Relaxed structures from a DFT study of As on Si's site next to Se on Si's site in Si (Fd-3m)

They can include metastable forms, forms that only their symmetry keeps from distorting, and reference structures, such as a clean host or a free molecule. Many lattices were held, and may come from another functional. Learned potentials proposed many of the starting structures, and made any amorphous part.

A supercell with the defect (1 As, 1 Se and 214 Si atoms, charge +1), relaxed in r2SCAN:
216
Lattice="16.3327 0 0 0 0 16.3327 0 -16.3327 0" pbc="T T T"
Si 6.117 -15.652 0.68
Si 0.676 -15.646 0.685
Si 11.559 -15.647 0.692
Si 3.399 -12.928 0.682
Si 8.841 -12.926 0.686
Si 14.285 -12.921 0.692
Si 0.678 -10.209 0.681
Si 6.122 -10.206 0.683
Si 11.565 -10.202 0.687
Si 3.404 -7.487 0.675
Si 8.844 -7.483 0.683
Si 14.289 -7.478 0.681
Si 0.678 -4.763 0.679
Si 6.125 -4.766 0.675
Si 11.566 -4.76 0.683
Si 3.401 -2.04 0.679
Si 8.848 -2.04 0.68
Si 14.285 -2.037 0.685
Si 4.76 -14.287 2.04
Si 15.648 -14.287 2.046
Si 2.039 -11.571 2.046
Si 7.482 -11.565 2.045
Si 15.647 -8.857 2.03
Si 4.762 -8.846 2.042
Si 10.205 -8.842 2.045
Si 2.043 -6.128 2.031
Si 7.486 -6.122 2.042
Si 12.926 -6.119 2.042
Si 4.768 -3.403 2.031
Si 10.211 -3.398 2.046
Si 15.648 -3.402 2.038
Si 2.042 -0.676 2.038
Si 7.498 -0.675 2.03
Si 12.927 -0.676 2.046
Si 10.202 -14.284 2.051
Si 12.924 -11.562 2.051
Si 3.404 -15.654 3.4
Si 8.848 -15.652 3.41
Si 14.284 -15.645 3.407
Si 0.676 -12.935 3.412
Si 6.124 -12.933 3.403
Si 11.564 -12.926 3.411
Si 3.405 -10.214 3.402
Si 8.845 -10.206 3.406
Si 14.29 -10.208 3.411
Si 0.689 -7.516 3.373
Si 6.125 -7.486 3.402
Si 11.572 -7.485 3.404
Si 3.408 -4.77 3.39
Si 8.853 -4.766 3.402
Si 14.293 -4.765 3.401
Si 6.154 -2.051 3.373
Si 0.683 -2.044 3.392
Si 11.573 -2.038 3.412
Si 15.648 -6.174 4.712
Si 2.047 -3.406 4.742
Si 4.815 -0.674 4.712
Si 2.045 -14.298 4.774
Si 7.487 -14.287 4.767
Si 12.926 -14.287 4.773
Si 4.765 -11.574 4.763
Si 10.204 -11.564 4.769
Si 15.649 -11.574 4.774
Si 2.043 -8.856 4.759
Si 7.486 -8.846 4.765
Si 12.927 -8.846 4.769
Si 4.765 -6.125 4.762
Si 10.214 -6.124 4.763
Si 7.496 -3.403 4.759
Si 12.937 -3.405 4.775
Si 10.214 -0.677 4.774
Si 15.654 -0.683 4.75
Si 0.697 -4.838 6.049
Si 3.479 -2.054 6.048
Si 6.128 -15.654 6.123
Si 0.643 -15.648 6.135
Si 11.573 -15.646 6.14
Si 3.397 -12.928 6.13
Si 8.846 -12.928 6.129
Si 14.284 -12.933 6.14
Si 0.678 -10.209 6.126
Si 6.125 -10.214 6.123
Si 11.567 -10.206 6.129
Si 3.408 -7.498 6.119
Si 8.852 -7.487 6.123
Si 14.293 -7.488 6.124
Si 6.137 -4.77 6.119
Si 11.567 -4.759 6.13
Si 8.848 -2.04 6.126
Si 14.286 -2.006 6.136
Si 15.59 -3.543 7.35
Si 2.177 -0.619 7.35
Si 4.753 -14.298 7.482
Si 10.204 -14.284 7.493
Si 15.634 -14.292 7.524
Si 2.038 -11.566 7.49
Si 7.482 -11.571 7.488
Si 12.924 -11.564 7.494
Si 4.768 -8.856 7.484
Si 10.21 -8.843 7.488
Si 15.649 -8.85 7.486
Si 2.047 -6.144 7.481
Si 7.496 -6.128 7.484
Si 12.936 -6.115 7.483
Si 4.785 -3.406 7.48
Si 10.206 -3.398 7.49
Si 7.49 -0.676 7.486
Si 12.932 -0.661 7.526
Se 1.149 -2.518 8.378
Si 3.401 -10.209 8.849
Si 8.847 -10.209 8.849
Si 0.683 -7.496 8.844
Si 6.154 -7.516 8.838
Si 3.479 -4.838 8.83
Si 8.848 -4.763 8.849
Si 6.136 -2.044 8.844
Si 3.393 -15.648 8.884
Si 8.843 -15.647 8.852
Si 14.241 -15.6 8.911
Si 0.673 -12.92 8.855
Si 6.115 -12.935 8.851
Si 11.548 -12.909 8.854
Si 14.285 -10.204 8.852
Si 11.572 -7.478 8.852
Si 14.285 -4.757 8.885
Si 11.559 -2.034 8.855
Si 2.004 -14.292 10.226
Si 7.481 -14.287 10.212
Si 12.887 -14.247 10.239
Si 4.754 -11.574 10.211
Si 10.197 -11.558 10.216
Si 15.643 -11.56 10.217
Si 7.497 -8.857 10.213
Si 2.042 -8.85 10.212
Si 12.926 -8.842 10.212
Si 4.815 -6.174 10.212
Si 10.213 -6.114 10.211
Si 15.653 -6.14 10.207
Si 7.489 -3.402 10.212
Si 12.932 -3.363 10.226
Si 4.777 -0.683 10.206
Si 10.2 -0.672 10.216
As 15.65 -0.667 10.21
Si 2.177 -3.543 10.27
Si 0.616 -15.6 11.619
Si 6.12 -15.645 11.576
Si 11.544 -15.636 11.586
Si 3.388 -12.933 11.576
Si 8.835 -12.921 11.575
Si 14.274 -12.904 11.586
Si 0.675 -10.204 11.575
Si 6.117 -10.208 11.57
Si 11.558 -10.197 11.576
Si 3.404 -7.488 11.567
Si 8.847 -7.478 11.571
Si 14.282 -7.484 11.578
Si 0.642 -4.757 11.575
Si 6.127 -4.765 11.568
Si 11.572 -4.749 11.576
Si 3.391 -2.006 11.574
Si 8.842 -2.037 11.575
Si 14.246 -1.978 11.615
Si 4.755 -14.287 12.934
Si 10.189 -14.277 12.943
Si 2.034 -11.564 12.936
Si 7.476 -11.562 12.936
Si 12.916 -11.549 12.944
Si 4.759 -8.846 12.933
Si 10.201 -8.836 12.936
Si 15.648 -8.842 12.934
Si 2.045 -6.115 12.924
Si 7.486 -6.119 12.934
Si 12.926 -6.116 12.934
Si 4.753 -3.405 12.923
Si 10.204 -3.394 12.936
Si 15.634 -3.363 12.928
Si 2.002 -0.661 12.928
Si 7.481 -0.676 12.933
Si 15.621 -14.247 12.974
Si 12.89 -0.651 12.97
Si 3.387 -15.646 14.287
Si 8.835 -15.647 14.301
Si 14.274 -15.636 14.316
Si 0.674 -12.909 14.312
Si 6.117 -12.926 14.296
Si 11.56 -12.921 14.301
Si 3.399 -10.206 14.293
Si 8.841 -10.202 14.295
Si 14.284 -10.197 14.302
Si 0.676 -7.478 14.288
Si 6.123 -7.485 14.289
Si 11.564 -7.478 14.297
Si 3.397 -4.759 14.293
Si 8.845 -4.76 14.294
Si 14.284 -4.749 14.288
Si 0.673 -2.034 14.301
Si 6.116 -2.038 14.287
Si 11.55 -2.035 14.311
Si 2.039 -8.843 15.65
Si 4.764 -6.124 15.646
Si 15.649 -6.114 15.647
Si 7.482 -3.398 15.649
Si 4.754 -0.677 15.646
Si 2.034 -14.284 15.656
Si 7.477 -14.284 15.658
Si 12.917 -14.277 15.671
Si 4.758 -11.564 15.656
Si 10.201 -11.561 15.659
Si 15.644 -11.558 15.663
Si 7.482 -8.842 15.655
Si 12.924 -8.836 15.659
Si 10.204 -6.118 15.656
Si 2.037 -3.398 15.654
Si 12.924 -3.394 15.656
Si 10.198 -0.672 15.662
Si 15.644 -0.671 15.66
